Relaxed surfaces of CdO (P63mc)

Miller indices refer to the conventional cell with roughly a = 3.6 Å, c = 5.8 Å. A slab's termination, or an adsorbate's site, needn't be the most stable one. Unless it was free, the lattice is the bulk crystal's, which may come from another functional.

A (20-21) slab (28 Cd and 28 O atoms), relaxed in r2SCAN with the first 20 atoms held:
56
Lattice="7.303 0 0 1.8258 11.6952 0 0 0 25.2895" pbc="T T F"
Cd 3.652 4.255 11.156
Cd 7.303 4.255 11.156
Cd 1.826 1.259 11.41
Cd 5.477 1.259 11.41
O 3.652 6.392 11.757
O 7.303 6.392 11.757
O 1.826 3.397 12.01
O 5.477 3.397 12.01
Cd 3.652 9.675 12.679
Cd 7.303 9.675 12.679
Cd 1.826 6.68 12.932
Cd 5.477 6.68 12.932
O 1.826 0.117 13.279
O 5.477 0.117 13.279
O 1.826 8.817 13.533
O 5.477 8.817 13.533
Cd 1.826 3.399 14.201
Cd 5.477 3.399 14.201
Cd 3.652 0.404 14.455
Cd 7.303 0.404 14.455
O 2.018 2.454 7.702
O 5.735 0.571 8.118
Cd 7.322 1.995 8.274
Cd 3.924 1.746 8.406
Cd 1.968 4.521 8.359
Cd 5.502 5.454 8.646
O 1.867 6.603 8.849
O 4.024 3.981 9.032
O 7.164 4.154 8.961
O 5.452 7.549 8.974
Cd 8.759 10.883 9.516
Cd 7.478 7.485 9.772
Cd 3.458 7.596 9.832
Cd 5.353 10.225 9.895
O 3.639 0.668 10.402
O 7.327 1.15 10.391
O 3.3 9.761 10.404
O 7.31 9.578 10.488
O 1.839 5.51 14.894
O 5.462 5.512 14.893
O 3.651 2.558 15.116
O 7.304 2.565 15.12
Cd 1.806 8.878 15.738
Cd 5.492 8.877 15.746
Cd 3.651 6.246 15.765
Cd 7.303 6.18 15.75
O 1.808 11.013 16.406
O 5.493 11.011 16.406
O 7.301 8.101 16.597
O 3.648 8.173 16.604
Cd 3.641 2.287 17.259
Cd 7.312 2.286 17.264
Cd 3.65 11.301 17.406
Cd 7.302 11.375 17.443
O 1.826 1.641 18.105
O 5.475 1.712 18.122
